Relaxed surfaces of Th2PbO2 (I4/mmm)

Miller indices refer to the conventional cell with roughly a = 4.1 Å, c = 13.1 Å. A slab's termination, or an adsorbate's site, needn't be the most stable one. Unless it was free, the lattice is the bulk crystal's, which may come from another functional.

A (103) slab (10 O, 5 Pb and 10 Th atoms), relaxed in r2SCAN:
25
Lattice="4.0408 0 0 -2.0204 8.8608 0 0 0 28.8839" pbc="T T F"
O 2.02 2.213 7.919
Pb 2.02 6.101 8.368
Th 0 8.834 8.525
Th 0 3.242 8.643
O 0 0.926 9.278
O 0 8.454 10.788
Th 0 6.101 11.343
Pb 2.02 3.339 11.42
Th 0 0.537 11.688
O 2.02 7.059 12.25
O 0 5.686 13.721
Th 0 3.365 14.295
Pb 2.02 0.569 14.442
Th 2.02 6.632 14.589
O 2.02 4.312 15.163
O 0 2.939 16.634
Th 0 0.6 17.196
Th 2.02 3.897 17.541
Pb 0 6.659 17.463
O 2.02 1.544 18.095
O 0 0.211 19.606
Th 2.02 6.756 20.241
Th 2.02 1.164 20.359
Pb 0 3.896 20.516
O 0 7.785 20.965

A (112) slab (12 O, 6 Pb and 12 Th atoms), relaxed in r2SCAN:
30
Lattice="5.7146 0 0 0 7.0668 0 0 0 30.2543" pbc="T T F"
Th 0 4.211 8.153
Pb 2.857 5.986 8.415
O 1.307 2.493 8.685
O 4.408 2.493 8.685
Th 0 0.728 9.365
Th 2.857 2.913 10.307
O 1.409 1.205 11.222
O 4.305 1.205 11.222
Pb 0 4.793 11.252
Th 2.857 6.515 11.959
Th 0 1.813 13.033
O 1.43 0.061 13.817
O 4.285 0.061 13.817
Pb 2.857 3.602 13.796
Th 0 5.383 14.624
Th 2.857 0.664 15.63
O 1.427 5.986 16.437
O 4.287 5.986 16.437
Pb 0 2.445 16.458
Th 2.857 4.234 17.221
Th 0 6.598 18.296
Pb 2.857 1.254 19.003
O 1.448 4.842 19.032
O 4.267 4.842 19.032
Th 0 3.134 19.947
Th 2.857 5.319 20.89
O 1.551 3.554 21.569
O 4.164 3.554 21.569
Pb 0 0.061 21.839
Th 2.857 1.836 22.102

A (102) slab (28 O, 14 Pb and 28 Th atoms), relaxed in r2SCAN:
70
Lattice="8.0816 0 0 0 15.2452 0 0 0 27.6121" pbc="T T F"
O 6.057 2.505 7.903
O 2.021 2.362 7.953
Pb 2.017 6.064 8.203
Th 0.042 3.464 8.5
Th 3.996 3.467 8.5
Th 2.022 0.269 8.991
Th 6.057 0.33 8.976
Pb 4.058 12.985 9.341
Pb 8.065 12.981 9.393
O 4.048 1.417 9.511
O 8.072 1.412 9.501
O 4.058 9.293 9.713
O 8.065 9.297 9.721
Th 2.022 10.351 10.131
Th 6.058 10.377 10.234
Th 0.035 7.199 10.608
Th 4.005 7.197 10.602
Pb 6.063 4.434 10.999
Pb 2.012 4.331 11.215
O 6.062 8.163 11.221
O 2.019 0.556 11.275
O 6.061 0.561 11.262
O 2.02 8.224 11.306
Th 0.002 1.66 11.947
Th 4.038 1.656 11.946
Th 2.024 13.591 12.29
Th 6.057 13.615 12.299
Pb 4.036 10.956 12.897
O 0.003 14.726 12.936
O 4.038 14.73 12.94
O 0.001 7.173 12.996
O 4.039 7.167 12.984
Pb 0.001 10.931 12.962
Th 2.023 8.278 13.699
Th 6.058 8.264 13.676
Th 0.003 4.965 13.937
Th 4.038 4.951 13.913
Pb 6.06 2.297 14.65
O 2.022 6.062 14.628
O 6.06 6.055 14.616
Pb 2.026 2.273 14.715
O 2.023 13.744 14.672
O 6.059 13.748 14.676
Th 0.004 14.859 15.313
Th 4.037 14.883 15.322
Th 2.024 11.573 15.666
Th 6.059 11.569 15.665
O 4.041 5.004 16.306
O 4.042 12.673 16.337
O 0 5.065 16.391
Pb 4.049 8.897 16.397
O 0 12.667 16.35
Pb 8.08 8.794 16.614
Th 2.056 6.031 17.01
Th 6.026 6.03 17.004
Th 0.003 2.851 17.378
Th 4.039 2.878 17.481
O 2.003 3.935 17.9
O 6.078 3.932 17.892
O 2.013 11.811 18.101
O 6.071 11.816 18.111
Pb 6.078 0.247 18.219
Pb 2.003 0.243 18.271
Th 0.005 12.898 18.636
Th 4.039 12.96 18.621
Th 2.066 9.761 19.112
Th 6.02 9.764 19.112
Pb 4.044 7.165 19.409
O 0.004 10.723 19.709
O 4.04 10.867 19.659

A (116) slab (12 O, 6 Pb and 12 Th atoms), relaxed in r2SCAN:
30
Lattice="5.7146 0 0 0 10.7356 0 0 0 24.5659" pbc="T T F"
Pb 0 1.786 7.822
Th 0 5.137 7.958
O 1.32 7.024 8.061
O 4.395 7.024 8.061
Th 0 8.879 8.329
Th 2.857 2.657 9.461
O 1.464 4.723 9.63
O 4.25 4.723 9.63
Pb 2.857 10.079 9.676
Th 2.857 6.699 9.785
Th 0 0.519 11.266
O 1.444 2.423 11.418
O 4.27 2.423 11.418
Th 0 4.293 11.533
Pb 0 7.788 11.453
Th 2.857 8.991 13.033
O 1.413 0.126 13.148
O 4.301 0.126 13.148
Pb 2.857 5.497 13.113
Th 2.857 2.03 13.299
Th 0 6.585 14.781
Pb 0 3.205 14.89
O 1.393 8.561 14.936
O 4.321 8.561 14.936
Th 0 10.627 15.105
Th 2.857 4.405 16.237
O 1.538 6.261 16.504
O 4.177 6.261 16.504
Th 2.857 8.147 16.607
Pb 2.857 0.762 16.744
